Relaxed structures from a DFT study of Ta on W's site in W (Im-3m)

They can include metastable forms and reference structures, such as a clean host or a free molecule. Learned potentials proposed many of the starting structures, and made any amorphous part.

A periodic cell (TaW215), relaxed in r2SCAN:
216
Lattice="-9.507 9.507 9.507 9.507 -9.507 9.507 9.507 9.507 -9.507" pbc="T T T"
W 7.912 7.912 -7.912
W 6.338 6.338 -6.338
W 9.507 6.335 -6.335
W 6.335 9.507 -6.335
W 4.753 4.753 -4.753
W 7.923 4.753 -4.753
W 11.091 4.753 -4.753
W 4.753 7.923 -4.753
W 4.753 11.091 -4.753
W 7.922 7.922 -4.75
W 3.169 3.169 -3.169
W 6.338 3.169 -3.169
W 9.507 3.169 -3.169
W 12.676 3.169 -3.169
W 3.169 6.338 -3.169
W 6.338 6.338 -3.169
W 9.507 6.338 -3.168
W 3.169 9.507 -3.169
W 6.338 9.507 -3.168
W 3.169 12.676 -3.169
W 1.595 1.595 -1.595
W 4.757 1.585 -1.585
W 7.923 1.585 -1.585
W 11.091 1.585 -1.585
W 14.257 1.585 -1.585
W 1.585 4.757 -1.585
W 4.754 4.754 -1.584
W 7.922 4.753 -1.584
W 11.091 4.753 -1.584
W 1.585 7.923 -1.585
W 4.753 7.922 -1.584
W 7.922 7.922 -1.584
W 1.585 11.091 -1.585
W 4.753 11.091 -1.584
W 1.585 14.257 -1.585
Ta 0 0 0
W 3.173 0 0
W 6.34 0 0
W 9.507 0 0
W 12.673 0 0
W 15.841 0 0
W 0 3.173 0
W 3.172 3.172 0
W 6.339 3.169 0
W 9.507 3.169 0
W 12.675 3.169 0
W 0 6.34 0
W 3.169 6.339 0
W 6.338 6.338 0
W 9.507 6.338 0
W 0 9.507 0
W 3.169 9.507 0
W 6.338 9.507 0
W 0 12.673 0
W 3.169 12.675 0
W 0 15.841 0
W 1.595 -1.595 1.595
W 4.757 -1.585 1.585
W 7.923 -1.585 1.585
W 11.091 -1.585 1.585
W 14.257 -1.585 1.585
W -1.595 1.595 1.595
W 1.595 1.595 1.595
W 4.757 1.585 1.585
W 7.923 1.585 1.585
W 11.091 1.585 1.585
W 14.257 1.585 1.585
W -1.585 4.757 1.585
W 1.585 4.757 1.585
W 4.754 4.754 1.584
W 7.922 4.753 1.584
W 11.091 4.753 1.584
W -1.585 7.923 1.585
W 1.585 7.923 1.585
W 4.753 7.922 1.584
W 7.922 7.922 1.584
W -1.585 11.091 1.585
W 1.585 11.091 1.585
W 4.753 11.091 1.584
W -1.585 14.257 1.585
W 1.585 14.257 1.585
W 3.169 -3.169 3.169
W 6.338 -3.169 3.169
W 9.507 -3.169 3.169
W 12.676 -3.169 3.169
W 0 0 3.173
W 3.172 0 3.172
W 6.339 0 3.169
W 9.507 0 3.169
W 12.675 0 3.169
W -3.169 3.169 3.169
W 0 3.172 3.172
W 3.169 3.169 3.169
W 6.338 3.169 3.169
W 9.507 3.169 3.169
W 12.676 3.169 3.169
W -3.169 6.338 3.169
W 0 6.339 3.169
W 3.169 6.338 3.169
W 6.338 6.338 3.169
W 9.507 6.338 3.168
W -3.169 9.507 3.169
W 0 9.507 3.169
W 3.169 9.507 3.169
W 6.338 9.507 3.168
W -3.169 12.676 3.169
W 0 12.675 3.169
W 3.169 12.676 3.169
W 7.922 7.922 4.75
W 4.753 -4.753 4.753
W 7.923 -4.753 4.753
W 11.091 -4.753 4.753
W 1.585 -1.585 4.757
W 4.754 -1.584 4.754
W 7.922 -1.584 4.753
W 11.091 -1.584 4.753
W -1.585 1.585 4.757
W 1.585 1.585 4.757
W 4.754 1.584 4.754
W 7.922 1.584 4.753
W 11.091 1.584 4.753
W -4.753 4.753 4.753
W -1.584 4.754 4.754
W 1.584 4.754 4.754
W 4.753 4.753 4.753
W 7.923 4.753 4.753
W 11.091 4.753 4.753
W -4.753 7.923 4.753
W -1.584 7.922 4.753
W 1.584 7.922 4.753
W 4.753 7.923 4.753
W -4.753 11.091 4.753
W -1.584 11.091 4.753
W 1.584 11.091 4.753
W 4.753 11.091 4.753
W 6.338 -6.338 6.338
W 9.507 -6.335 6.335
W 3.169 -3.169 6.338
W 6.338 -3.169 6.338
W 9.507 -3.168 6.338
W 0 0 6.34
W 3.169 0 6.339
W 6.338 0 6.338
W 9.507 0 6.338
W -3.169 3.169 6.338
W 0 3.169 6.339
W 3.169 3.169 6.338
W 6.338 3.169 6.338
W 9.507 3.168 6.338
W -6.338 6.338 6.338
W -3.169 6.338 6.338
W 0 6.338 6.338
W 3.169 6.338 6.338
W 6.338 6.338 6.338
W 9.507 6.335 6.335
W -6.335 9.507 6.335
W -3.168 9.507 6.338
W 0 9.507 6.338
W 3.168 9.507 6.338
W 6.335 9.507 6.335
W 7.912 -7.912 7.912
W 4.753 -4.753 7.923
W 7.922 -4.75 7.922
W 1.585 -1.585 7.923
W 4.753 -1.584 7.922
W 7.922 -1.584 7.922
W -1.585 1.585 7.923
W 1.585 1.585 7.923
W 4.753 1.584 7.922
W 7.922 1.584 7.922
W 7.922 4.75 7.922
W -4.753 4.753 7.923
W -1.584 4.753 7.922
W 1.584 4.753 7.922
W 4.753 4.753 7.923
W -7.912 7.912 7.912
W -4.75 7.922 7.922
W -1.584 7.922 7.922
W 1.584 7.922 7.922
W 4.75 7.922 7.922
W 7.912 7.912 7.912
W 6.335 -6.335 9.507
W 3.169 -3.169 9.507
W 6.338 -3.168 9.507
W 0 0 9.507
W 3.169 0 9.507
W 6.338 0 9.507
W -3.169 3.169 9.507
W 0 3.169 9.507
W 3.169 3.169 9.507
W 6.338 3.168 9.507
W -6.335 6.335 9.507
W -3.168 6.338 9.507
W 0 6.338 9.507
W 3.168 6.338 9.507
W 6.335 6.335 9.507
W 4.753 -4.753 11.091
W 1.585 -1.585 11.091
W 4.753 -1.584 11.091
W -1.585 1.585 11.091
W 1.585 1.585 11.091
W 4.753 1.584 11.091
W -4.753 4.753 11.091
W -1.584 4.753 11.091
W 1.584 4.753 11.091
W 4.753 4.753 11.091
W 3.169 -3.169 12.676
W 0 0 12.673
W 3.169 0 12.675
W -3.169 3.169 12.676
W 0 3.169 12.675
W 3.169 3.169 12.676
W 1.585 -1.585 14.257
W -1.585 1.585 14.257
W 1.585 1.585 14.257
W 0 0 15.841
